Relaxed structures from a DFT study of a C dangling bond (backed by three Si) near the interface of SiO2 on the polar faces of 4H-SiC

They can include metastable forms and reference structures, such as a clean host or a free molecule. Learned potentials proposed many of the starting structures, and made any amorphous part.

A reaction's end (C91H9O63Si120, net moment 1 μB), relaxed in r2SCAN:
283
Lattice="11.0972 0 0 -0.4268 11.089 0 -0.8096 0.6209 25.9901" pbc="T T T"
C 4.058 4.626 0.501
C 4.936 1.628 0.647
C 3.17 7.612 0.629
C 7.961 1.034 0.738
C 0.972 5.291 0.728
C 6.158 6.853 0.698
C 8.276 9.019 0.698
C 10.853 0.103 0.758
C 1.891 2.369 0.785
C 10.018 3.04 0.781
C 7.034 3.881 0.776
C 9.185 6.058 0.809
C 0.184 8.279 0.801
C 5.305 9.806 0.778
C 2.32 10.549 0.756
Si 3.629 2.889 1.238
Si 2.754 5.842 1.172
Si 5.738 5.12 1.291
Si 7.854 7.312 1.348
Si 4.878 8.075 1.33
Si 1.897 8.808 1.342
Si 7.034 10.313 1.267
Si 1.461 0.649 1.38
Si 6.598 2.167 1.351
Si 0.608 3.568 1.387
Si 8.74 4.308 1.385
Si -0.224 6.576 1.433
Si 9.984 9.49 1.373
Si 4.036 11.034 1.358
Si 9.636 1.355 1.492
C 2.751 5.834 3.127
C 6.596 2.144 3.237
C 3.624 2.891 3.166
C 5.729 5.104 3.193
C 7.877 7.311 3.231
C 4.879 8.064 3.215
C 1.906 8.796 3.231
C 7.035 10.304 3.189
C 4.036 11.028 3.239
C 1.469 0.657 3.262
C 9.604 1.38 3.328
C 0.619 3.602 3.265
C 8.737 4.348 3.26
C -0.221 6.564 3.287
C 10.001 9.513 3.256
Si 5.312 3.38 3.845
Si 2.342 4.117 3.823
Si 4.449 6.333 3.823
Si 6.593 8.563 3.835
Si 6.172 0.421 3.86
Si 3.186 1.171 3.856
Si 0.212 1.887 3.92
Si 8.3 2.625 3.889
Si 10.446 4.837 3.892
Si 7.439 5.587 3.852
Si 1.498 7.064 3.851
Si 9.582 7.797 3.887
Si 3.608 9.299 3.863
Si 0.62 10.017 3.881
Si 8.727 10.743 3.896
C 5.315 3.375 5.746
C 2.344 4.119 5.736
C 7.443 5.59 5.745
C 4.455 6.337 5.729
C 1.494 7.067 5.748
C 6.591 8.559 5.736
C 6.171 0.411 5.754
C 3.185 1.167 5.76
C 0.202 1.891 5.795
C 8.299 2.626 5.771
C 10.443 4.844 5.771
C 9.585 7.801 5.77
C 3.608 9.298 5.759
C 0.622 10.023 5.776
C 8.725 10.749 5.779
Si 1.483 0.663 6.405
Si 9.58 1.39 6.388
Si 6.587 2.132 6.38
Si 3.614 2.887 6.388
Si 0.641 3.623 6.383
Si 8.728 4.356 6.375
Si 5.731 5.106 6.363
Si 2.764 5.838 6.384
Si -0.216 6.573 6.374
Si 7.866 7.322 6.364
Si 4.886 8.061 6.372
Si 1.908 8.792 6.391
Si 10.011 9.526 6.401
Si 7.016 10.272 6.397
Si 4.038 11.021 6.392
C 5.728 5.109 8.248
C 7.863 7.33 8.242
C 1.48 0.668 8.295
C 9.578 1.389 8.262
C 6.583 2.124 8.264
C 3.615 2.883 8.289
C 0.645 3.626 8.263
C 8.732 4.355 8.253
C 2.76 5.839 8.283
C -0.212 6.58 8.251
C 4.888 8.061 8.269
C 1.908 8.795 8.283
C 10.012 9.533 8.286
C 7.016 10.277 8.29
C 4.036 11.018 8.29
Si 6.994 3.856 8.844
Si 9.163 6.112 8.834
Si 7.875 0.916 8.921
Si 4.884 1.65 8.944
Si 1.911 2.399 8.929
Si 10.04 3.105 8.857
Si 4.035 4.606 8.923
Si 1.053 5.345 8.916
Si 6.165 6.829 8.895
Si 3.19 7.564 8.921
Si 0.199 8.299 8.908
Si 8.297 9.044 8.909
Si 5.31 9.782 8.926
Si 2.333 10.521 8.921
Si -0.663 11.264 8.914
C 10.051 3.095 10.719
C 6.985 3.848 10.696
C 9.162 6.12 10.684
C 7.878 0.922 10.832
C 1.908 2.409 10.837
C 4.038 4.609 10.831
C 1.051 5.343 10.827
C 6.167 6.83 10.793
C 3.193 7.568 10.829
C 0.194 8.295 10.799
C 8.296 9.045 10.806
C 5.31 9.784 10.832
C 2.327 10.524 10.81
C -0.667 11.274 10.807
C 4.881 1.65 10.874
Si 8.732 4.355 11.114
Si 1.472 0.675 11.419
Si 5.771 5.093 11.4
Si -0.258 6.562 11.409
Si 7.882 7.3 11.401
Si 1.897 8.799 11.43
Si 10.014 9.543 11.408
Si 7.02 10.279 11.45
Si 9.587 1.426 11.462
Si 6.606 2.164 11.46
Si 3.601 2.901 11.508
Si 0.604 3.622 11.465
Si 2.764 5.844 11.463
Si 4.902 8.061 11.473
Si 4.022 10.998 11.487
C 8.738 4.34 12.839
C 1.476 0.678 13.277
C 5.815 5.081 13.282
C -0.286 6.536 13.313
C 7.9 7.273 13.3
C 1.878 8.798 13.306
C 10.016 9.56 13.279
C 7.02 10.281 13.339
C 9.584 1.454 13.441
C 6.619 2.177 13.395
C 0.565 3.627 13.42
C 2.783 5.86 13.369
C 4.918 8.056 13.417
C 4.019 10.981 13.409
C 3.583 2.921 13.472
Si 7.636 5.439 13.814
Si 8.355 2.88 13.896
Si 10.195 4.794 13.867
Si 4.553 6.3 13.934
Si 1.42 7.074 13.91
Si 9.595 7.817 13.866
Si 0.617 10.047 13.901
Si 8.729 10.781 13.942
Si 6.168 0.428 13.975
Si 3.163 1.148 13.974
Si 0.226 1.875 14.005
Si 5.347 3.413 13.975
Si 6.661 8.529 13.978
Si 3.556 9.218 14.044
Si 2.247 4.197 14.051
C 8.719 4.408 15.164
H 1.261 7.149 15.357
O 9.535 7.955 15.499
O 0.671 10.215 15.549
O 6.05 0.431 15.591
O 2.959 1.029 15.607
O 5.508 3.626 15.608
O 4.786 6.167 15.565
O 6.986 8.573 15.613
O 8.733 10.53 15.575
O 0.431 1.664 15.668
O 1.994 4.485 15.668
O 3.328 8.949 15.664
Si 8.484 9.021 16.146
Si 1.532 0.549 16.236
H 8.698 4.45 16.25
Si 5.183 4.918 16.532
H 10.4 1.762 17.099
Si 2.397 5.139 17.103
O 2.442 6.756 17.107
Si 3.08 8.252 17.124
Si 6.215 0.753 17.151
O 7.444 1.788 17.311
O 3.877 4.573 17.422
O 6.272 5.292 17.66
O 8.75 8.986 17.715
O 4.88 1.466 17.75
O 4.542 8.183 17.798
O 1.224 11.512 17.838
O 6.073 10.415 17.879
O 10.011 1.543 17.958
O 2.094 9.113 18.079
O 1.492 4.585 18.324
Si 8.598 2.166 18.378
O 8.709 3.79 18.497
Si 5.574 9.075 18.649
O 8.941 6.502 18.68
Si 8.388 8.006 18.945
Si 1.481 10.334 18.952
O 6.777 8.079 19.059
Si 4.558 2.224 19.15
O 2.995 2.61 19.285
Si 5.878 5.051 19.256
O 5.49 3.494 19.417
Si 8.693 5.095 19.459
Si 1.884 3.714 19.648
H 4.827 5.944 19.73
O 0.067 10.021 19.66
O 8.151 1.474 19.774
O 4.846 9.56 19.995
O 7.227 5.248 20.131
O 0.532 3.005 20.191
O 2.505 10.683 20.18
O 4.974 1.172 20.296
O 9.049 8.597 20.283
O 9.802 4.89 20.607
Si 4.058 10.777 20.683
Si 10.089 9.706 20.824
O 2.438 4.679 20.859
Si 8.67 1.188 21.273
Si -0.522 3.628 21.265
O 9.255 11.008 21.303
O 9.523 2.503 21.716
O 1.063 6.746 21.737
Si 1.66 5.292 22.149
O -0.245 9.047 22.094
O 7.358 0.946 22.21
O 4.521 10.687 22.234
O 0.397 4.282 22.452
Si 0.189 7.652 22.759
Si 5.635 11.535 23.071
O 9.969 6.79 23.196
O 2.54 5.536 23.487
O 5.253 1.593 23.839
O 8.841 4.453 24.099
O 1.13 7.905 24.058
H 0.931 3.215 24.214
O 4.071 3.692 24.214
O 9.737 2.009 24.302
O 5.083 5.973 24.314
O 3.931 8.159 24.269
O 6.673 8.239 24.277
O 2.382 10.09 24.333
O 8.719 10.354 24.333
O 6.172 10.652 24.301
O 0.005 11.244 24.33
O 2.661 1.537 24.357
Si 9.595 5.873 24.469
Si 3.669 5.174 24.6
Si 4.088 2.199 24.753
Si 5.321 7.498 24.82
Si 2.437 8.539 24.77
Si 7.319 9.66 24.834
Si 1.505 11.299 24.904
Si 9.633 11.614 24.884
Si 8.796 3.114 25.044
O 7.44 2.141 25.332
O -0.091 5.662 25.287
O 8.551 6.76 25.35
H 1 3.018 25.657
H 6.254 4.487 25.672
H -0.644 8.853 25.696
H 4.462 10.437 25.675

A reaction's end (C91H9O63Si120, net moment 1 μB), relaxed in r2SCAN:
283
Lattice="11.0972 0 0 -0.4268 11.089 0 -0.8096 0.6209 25.9901" pbc="T T T"
C 4.06 4.63 0.496
C 4.942 1.628 0.642
C 3.17 7.612 0.626
C 7.963 1.037 0.738
C 0.97 5.298 0.727
C 6.159 6.855 0.695
C 8.275 9.02 0.696
C 10.853 0.104 0.753
C 10.019 3.041 0.774
C 7.034 3.883 0.775
C 9.183 6.061 0.807
C 0.184 8.281 0.799
C 5.305 9.808 0.775
C 2.321 10.546 0.751
C 1.906 2.366 0.935
Si 3.647 2.894 1.231
Si 2.753 5.843 1.171
Si 5.739 5.123 1.288
Si 7.854 7.315 1.348
Si 4.877 8.077 1.327
Si 1.897 8.806 1.339
Si 7.034 10.315 1.265
Si 1.46 0.633 1.381
Si 6.601 2.169 1.351
Si 0.601 3.577 1.382
Si 8.74 4.311 1.383
Si -0.226 6.579 1.435
Si 9.983 9.491 1.37
Si 4.036 11.036 1.355
Si 9.638 1.357 1.489
C 2.751 5.835 3.125
C 6.597 2.147 3.237
C 3.63 2.894 3.173
C 5.729 5.106 3.191
C 7.876 7.314 3.231
C 4.879 8.066 3.212
C 1.906 8.796 3.229
C 7.035 10.306 3.187
C 4.036 11.03 3.236
C 1.468 0.651 3.269
C 9.605 1.382 3.325
C 0.615 3.608 3.269
C 8.737 4.351 3.258
C -0.224 6.567 3.288
C 10 9.515 3.254
Si 5.317 3.384 3.847
Si 2.342 4.119 3.821
Si 4.449 6.335 3.821
Si 1.497 7.064 3.85
Si 6.592 8.566 3.833
Si 6.172 0.424 3.858
Si 3.187 1.171 3.855
Si 0.212 1.889 3.919
Si 8.302 2.627 3.888
Si 10.442 4.842 3.894
Si 7.439 5.589 3.851
Si 9.581 7.8 3.886
Si 3.607 9.301 3.861
Si 0.618 10.013 3.883
Si 8.728 10.745 3.894
C 5.317 3.378 5.747
C 2.345 4.121 5.734
C 7.443 5.592 5.744
C 4.455 6.339 5.727
C 1.494 7.068 5.747
C 6.591 8.562 5.734
C 6.171 0.413 5.753
C 3.186 1.168 5.759
C 0.203 1.893 5.794
C 8.3 2.628 5.769
C 10.443 4.847 5.773
C 9.585 7.804 5.77
C 3.608 9.3 5.758
C 0.622 10.022 5.777
C 8.726 10.751 5.777
Si 1.483 0.664 6.404
Si 9.581 1.392 6.387
Si 6.589 2.134 6.379
Si 3.615 2.889 6.387
Si 0.641 3.625 6.382
Si 8.728 4.358 6.375
Si 5.732 5.109 6.363
Si 2.764 5.84 6.383
Si -0.216 6.576 6.374
Si 7.865 7.324 6.364
Si 4.886 8.063 6.371
Si 1.909 8.793 6.391
Si 10.011 9.528 6.401
Si 7.017 10.274 6.395
Si 4.038 11.022 6.39
C 5.729 5.112 8.247
C 7.864 7.332 8.241
C 1.481 0.669 8.294
C 9.579 1.391 8.26
C 6.584 2.126 8.263
C 3.615 2.885 8.287
C 0.646 3.628 8.261
C 8.732 4.357 8.252
C 2.761 5.841 8.282
C -0.211 6.582 8.251
C 4.888 8.064 8.267
C 1.909 8.796 8.282
C 10.012 9.535 8.286
C 7.016 10.279 8.288
C 4.037 11.02 8.288
Si 6.994 3.858 8.843
Si 9.164 6.115 8.833
Si 7.876 0.918 8.92
Si 4.885 1.652 8.942
Si 1.911 2.401 8.928
Si 10.041 3.107 8.856
Si 4.035 4.609 8.921
Si 1.054 5.347 8.915
Si 6.166 6.832 8.894
Si 3.19 7.566 8.921
Si 0.199 8.301 8.907
Si 8.298 9.046 8.909
Si 5.311 9.784 8.925
Si 2.333 10.523 8.92
Si -0.662 11.266 8.913
C 10.052 3.097 10.717
C 6.986 3.85 10.695
C 9.163 6.122 10.683
C 7.88 0.924 10.831
C 1.909 2.411 10.835
C 4.039 4.611 10.829
C 1.052 5.345 10.826
C 6.168 6.832 10.792
C 3.194 7.57 10.827
C 0.195 8.297 10.799
C 8.297 9.047 10.804
C 5.311 9.786 10.83
C 2.328 10.526 10.809
C -0.666 11.276 10.806
C 4.882 1.652 10.872
Si 8.733 4.357 11.113
Si 1.474 0.677 11.418
Si 5.772 5.095 11.399
Si -0.257 6.564 11.408
Si 7.883 7.302 11.4
Si 1.898 8.802 11.428
Si 10.015 9.545 11.407
Si 7.021 10.281 11.449
Si 9.588 1.428 11.461
Si 6.607 2.166 11.459
Si 3.603 2.903 11.506
Si 0.605 3.624 11.464
Si 2.765 5.846 11.462
Si 4.903 8.063 11.471
Si 4.023 11 11.485
C 8.74 4.342 12.838
C 1.478 0.68 13.276
C 5.816 5.084 13.28
C -0.285 6.538 13.312
C 7.901 7.275 13.299
C 1.879 8.8 13.305
C 10.017 9.562 13.278
C 7.022 10.283 13.337
C 9.586 1.457 13.44
C 6.621 2.179 13.394
C 0.566 3.629 13.418
C 2.784 5.863 13.367
C 4.92 8.059 13.415
C 4.02 10.984 13.407
C 3.584 2.923 13.47
Si 7.637 5.441 13.813
Si 8.357 2.882 13.895
Si 10.196 4.796 13.865
Si 4.554 6.303 13.932
Si 1.422 7.076 13.909
Si 9.596 7.82 13.865
Si 0.619 10.049 13.9
Si 8.73 10.783 13.94
Si 6.169 0.43 13.973
Si 3.165 1.15 13.972
Si 0.228 1.878 14.003
Si 5.348 3.416 13.973
Si 2.249 4.199 14.049
Si 6.662 8.531 13.977
Si 3.558 9.221 14.043
C 8.72 4.41 15.163
H 1.262 7.151 15.355
O 9.537 7.957 15.497
O 0.673 10.218 15.548
O 6.051 0.432 15.589
O 2.961 1.031 15.605
O 5.51 3.629 15.607
O 4.789 6.17 15.563
O 6.987 8.575 15.611
O 8.734 10.533 15.574
O 0.433 1.667 15.666
O 1.998 4.488 15.665
O 3.331 8.952 15.662
Si 8.486 9.023 16.145
Si 1.535 0.552 16.235
H 8.7 4.451 16.248
Si 5.186 4.921 16.53
Si 6.219 0.754 17.149
H 10.404 1.765 17.095
Si 2.401 5.144 17.099
O 2.445 6.76 17.103
Si 3.084 8.255 17.122
O 7.447 1.79 17.304
O 3.88 4.578 17.42
O 4.885 1.466 17.749
O 6.276 5.295 17.657
O 8.752 8.989 17.713
O 1.654 0.425 17.837
O 4.546 8.186 17.796
O 6.078 10.417 17.877
O 10.014 1.544 17.953
O 2.098 9.117 18.077
O 1.493 4.588 18.317
Si 8.601 2.167 18.373
O 8.712 3.791 18.493
Si 5.577 9.078 18.648
O 8.944 6.504 18.675
Si 8.391 8.007 18.942
Si 1.484 10.337 18.951
Si 4.562 2.226 19.148
O 6.78 8.081 19.058
O 2.999 2.613 19.279
Si 5.883 5.053 19.254
O 5.495 3.495 19.414
Si 8.698 5.097 19.455
Si 1.888 3.716 19.64
H 4.832 5.946 19.729
O 0.07 10.022 19.656
O 8.153 1.473 19.768
O 4.849 9.563 19.992
O 7.233 5.25 20.128
O 0.536 3.005 20.18
O 2.508 10.686 20.18
O 4.976 1.175 20.295
O 9.053 8.597 20.28
O 9.81 4.893 20.6
Si 4.061 10.78 20.682
O 2.441 4.685 20.849
Si 10.092 9.708 20.821
Si 8.674 1.19 21.267
Si -0.516 3.629 21.256
O 9.258 11.01 21.299
O 9.527 2.505 21.706
O 1.056 6.744 21.731
Si 1.662 5.294 22.14
O -0.243 9.049 22.091
O 7.362 0.947 22.204
O 4.526 10.688 22.233
O 0.407 4.274 22.442
Si 0.184 7.652 22.755
Si 5.64 11.54 23.067
O 9.959 6.796 23.189
O 2.543 5.54 23.477
O 5.261 1.605 23.828
O 8.845 4.456 24.095
O 1.128 7.902 24.052
O 4.07 3.694 24.21
O 2.675 1.528 24.349
O 9.709 1.997 24.285
H 0.835 3.374 24.255
O 5.085 5.975 24.311
O 3.928 8.158 24.267
O 6.666 8.246 24.27
O 2.375 10.087 24.329
O 8.725 10.345 24.332
O 6.179 10.663 24.301
O 0.006 11.254 24.324
Si 9.583 5.886 24.466
Si 3.669 5.176 24.592
Si 4.093 2.2 24.745
Si 5.319 7.501 24.816
Si 2.433 8.538 24.766
Si 7.319 9.662 24.831
Si 1.506 11.303 24.898
Si 9.632 11.614 24.875
Si 8.793 3.114 25.036
H 0.976 3.274 24.985
O 7.431 2.151 25.334
O -0.104 5.71 25.286
O 8.525 6.758 25.345
H 6.253 4.488 25.671
H -0.645 8.852 25.694
H 4.462 10.439 25.672

A reaction's end (C91H9O63Si120, net moment 1 μB), relaxed in r2SCAN:
283
Lattice="11.0972 0 0 -0.4268 11.089 0 -0.8096 0.6209 25.9901" pbc="T T T"
C 4.062 4.64 0.504
C 4.934 1.64 0.648
C 3.172 7.63 0.626
C 7.962 1.046 0.734
C 0.973 5.306 0.726
C 6.159 6.868 0.699
C 8.277 9.032 0.7
C 10.851 0.117 0.762
C 1.887 2.387 0.758
C 10.015 3.056 0.783
C 7.034 3.895 0.775
C 9.185 6.072 0.812
C 0.184 8.294 0.801
C 5.305 9.821 0.781
C 2.319 10.565 0.758
Si 3.627 2.903 1.233
Si 2.755 5.858 1.169
Si 6.598 2.18 1.346
Si 5.74 5.135 1.292
Si 7.855 7.326 1.35
Si 4.879 8.09 1.331
Si 1.897 8.823 1.341
Si 7.035 10.326 1.268
Si 1.46 0.666 1.377
Si 0.607 3.584 1.381
Si 8.739 4.322 1.388
Si -0.224 6.59 1.433
Si 9.984 9.504 1.375
Si 4.035 11.048 1.361
Si 9.634 1.37 1.493
C 2.752 5.848 3.125
C 6.596 2.156 3.234
C 3.621 2.903 3.162
C 5.73 5.117 3.194
C 7.877 7.324 3.233
C 4.88 8.077 3.216
C 1.907 8.81 3.23
C 7.036 10.317 3.19
C 4.036 11.041 3.24
C 1.47 0.673 3.258
C 9.603 1.393 3.328
C 0.62 3.614 3.26
C 8.737 4.361 3.261
C -0.22 6.577 3.287
C 10.002 9.526 3.257
Si 5.311 3.392 3.841
Si 2.342 4.131 3.82
Si 4.45 6.346 3.823
Si 6.593 8.576 3.836
Si 6.173 0.434 3.86
Si 3.186 1.183 3.856
Si 0.212 1.901 3.919
Si 8.3 2.638 3.889
Si 10.447 4.849 3.891
Si 7.44 5.599 3.854
Si 1.498 7.077 3.85
Si 9.583 7.809 3.887
Si 3.608 9.312 3.864
Si 0.621 10.031 3.879
Si 8.728 10.756 3.897
C 5.315 3.386 5.744
C 2.345 4.131 5.734
C 7.444 5.601 5.746
C 4.456 6.349 5.729
C 1.495 7.079 5.748
C 6.592 8.571 5.737
C 6.172 0.423 5.754
C 3.186 1.178 5.76
C 0.203 1.903 5.795
C 8.299 2.637 5.771
C 10.445 4.855 5.77
C 9.587 7.813 5.771
C 3.609 9.309 5.76
C 0.623 10.035 5.774
C 8.726 10.76 5.779
Si 1.483 0.674 6.405
Si 9.581 1.401 6.388
Si 6.588 2.144 6.38
Si 3.615 2.899 6.388
Si 0.642 3.634 6.383
Si 8.73 4.367 6.375
Si 5.732 5.117 6.363
Si 2.765 5.85 6.384
Si -0.214 6.584 6.374
Si 7.867 7.333 6.365
Si 4.887 8.073 6.373
Si 1.909 8.804 6.391
Si 10.012 9.537 6.401
Si 7.017 10.284 6.397
Si 4.039 11.032 6.392
C 5.729 5.119 8.248
C 7.864 7.34 8.242
C 1.481 0.678 8.295
C 9.579 1.399 8.262
C 6.584 2.135 8.264
C 3.616 2.893 8.288
C 0.646 3.636 8.263
C 8.733 4.365 8.253
C 2.761 5.849 8.283
C -0.21 6.589 8.251
C 4.889 8.072 8.269
C 1.909 8.805 8.283
C 10.013 9.543 8.286
C 7.017 10.287 8.29
C 4.037 11.028 8.29
Si 6.995 3.866 8.844
Si 9.164 6.122 8.834
Si 7.876 0.926 8.921
Si 4.885 1.66 8.944
Si 1.912 2.409 8.93
Si 10.041 3.115 8.857
Si 4.036 4.617 8.923
Si 1.055 5.354 8.917
Si 6.166 6.839 8.895
Si 3.191 7.574 8.922
Si 0.2 8.309 8.908
Si 8.299 9.054 8.91
Si 5.311 9.792 8.927
Si 2.334 10.531 8.921
Si -0.662 11.274 8.914
C 10.053 3.104 10.719
C 6.987 3.857 10.696
C 9.164 6.128 10.684
C 7.88 0.931 10.833
C 1.909 2.418 10.837
C 4.04 4.618 10.832
C 1.053 5.352 10.828
C 6.168 6.838 10.793
C 3.195 7.576 10.829
C 0.195 8.304 10.799
C 8.298 9.054 10.806
C 5.312 9.792 10.833
C 2.329 10.533 10.81
C -0.666 11.283 10.807
C 4.882 1.659 10.874
Si 8.734 4.363 11.115
Si 1.474 0.684 11.42
Si 5.773 5.101 11.401
Si -0.256 6.57 11.409
Si 7.884 7.308 11.401
Si 1.898 8.808 11.43
Si 10.015 9.551 11.408
Si 9.589 1.434 11.463
Si 6.608 2.172 11.46
Si 3.603 2.909 11.509
Si 0.606 3.63 11.466
Si 2.766 5.852 11.465
Si 4.903 8.069 11.474
Si 7.022 10.288 11.451
Si 4.024 11.007 11.488
C 8.74 4.347 12.84
C 1.478 0.686 13.278
C 5.817 5.089 13.283
C -0.284 6.543 13.313
C 7.902 7.28 13.299
C 1.88 8.805 13.305
C 10.018 9.567 13.279
C 7.022 10.288 13.341
C 9.586 1.461 13.443
C 6.621 2.185 13.395
C 0.567 3.634 13.421
C 2.785 5.867 13.373
C 4.921 8.063 13.418
C 4.021 10.989 13.411
C 3.585 2.929 13.473
Si 7.638 5.447 13.815
Si 8.357 2.888 13.897
Si 10.197 4.802 13.868
Si 4.556 6.307 13.937
Si 1.422 7.082 13.911
Si 9.598 7.824 13.864
Si 0.62 10.054 13.9
Si 8.731 10.787 13.945
Si 6.17 0.437 13.977
Si 3.165 1.155 13.974
Si 0.227 1.883 14.006
Si 5.349 3.42 13.975
Si 6.664 8.536 13.98
Si 3.558 9.225 14.044
Si 2.249 4.203 14.055
C 8.72 4.416 15.166
H 1.261 7.157 15.358
O 9.54 7.958 15.496
O 0.673 10.222 15.548
O 6.054 0.445 15.594
O 2.961 1.037 15.607
O 5.513 3.629 15.608
O 4.793 6.17 15.568
O 6.99 8.576 15.614
O 8.736 10.532 15.579
O 0.431 1.67 15.669
O 1.995 4.487 15.673
O 3.33 8.952 15.663
Si 8.489 9.021 16.148
Si 1.534 0.556 16.236
H 8.7 4.457 16.252
Si 5.187 4.919 16.534
H 10.395 1.756 17.104
Si 2.401 5.139 17.109
O 2.449 6.755 17.104
Si 3.08 8.253 17.122
Si 6.218 0.758 17.156
O 7.441 1.8 17.323
O 3.881 4.572 17.422
O 6.277 5.288 17.665
O 8.76 8.973 17.716
O 1.654 0.425 17.837
O 4.879 1.46 17.76
O 4.541 8.191 17.799
O 6.084 10.416 17.873
O 10.007 1.532 17.962
O 2.083 9.109 18.069
O 1.5 4.593 18.336
Si 8.6 2.163 18.392
O 8.724 3.784 18.527
Si 5.583 9.077 18.644
O 8.952 6.491 18.705
Si 8.395 7.997 18.948
Si 1.478 10.331 18.945
O 6.782 8.073 19.05
Si 4.551 2.223 19.157
O 2.987 2.608 19.289
Si 5.88 5.048 19.261
O 5.485 3.492 19.423
Si 8.7 5.088 19.492
Si 1.878 3.714 19.66
H 4.829 5.944 19.73
O 0.062 10.028 19.653
O 8.149 1.461 19.782
O 4.866 9.565 19.993
O 7.224 5.242 20.143
O 0.514 3.017 20.191
O 2.512 10.664 20.169
O 4.963 1.173 20.307
O 9.05 8.595 20.285
O 9.793 4.884 20.657
Si 4.061 10.771 20.68
Si 10.091 9.705 20.823
O 2.432 4.659 20.885
Si 8.662 1.176 21.282
Si -0.523 3.615 21.3
O 9.246 10.995 21.313
O 9.517 2.486 21.731
O 1.052 6.71 21.756
H 1.406 1.053 21.876
O -0.228 9.041 22.081
O 7.346 0.94 22.217
Si 1.65 5.259 22.18
O 4.516 10.672 22.233
O 0.408 4.229 22.501
Si 0.196 7.65 22.76
Si 5.62 11.529 23.074
O 9.966 6.808 23.204
O 2.531 5.522 23.513
O 5.219 1.576 23.839
O 1.144 7.926 24.05
O 8.836 4.468 24.099
O 4.107 3.708 24.224
O 9.771 2.04 24.318
O 5.082 5.996 24.312
O 3.938 8.188 24.269
O 6.68 8.252 24.278
O 2.392 10.124 24.335
O 8.708 10.384 24.332
O 6.16 10.658 24.311
O 0 11.237 24.34
O 2.619 1.593 24.374
Si 9.593 5.886 24.471
Si 3.679 5.184 24.609
Si 4.074 2.213 24.755
Si 5.323 7.519 24.82
Si 2.444 8.568 24.767
Si 7.317 9.676 24.837
Si 1.501 11.324 24.906
Si 9.633 11.632 24.888
Si 8.802 3.13 25.045
O 7.449 2.147 25.325
O -0.091 5.672 25.285
O 8.55 6.772 25.354
H 0.996 3.019 25.652
H 6.256 4.503 25.671
H -0.644 8.868 25.695
H 4.462 10.453 25.679
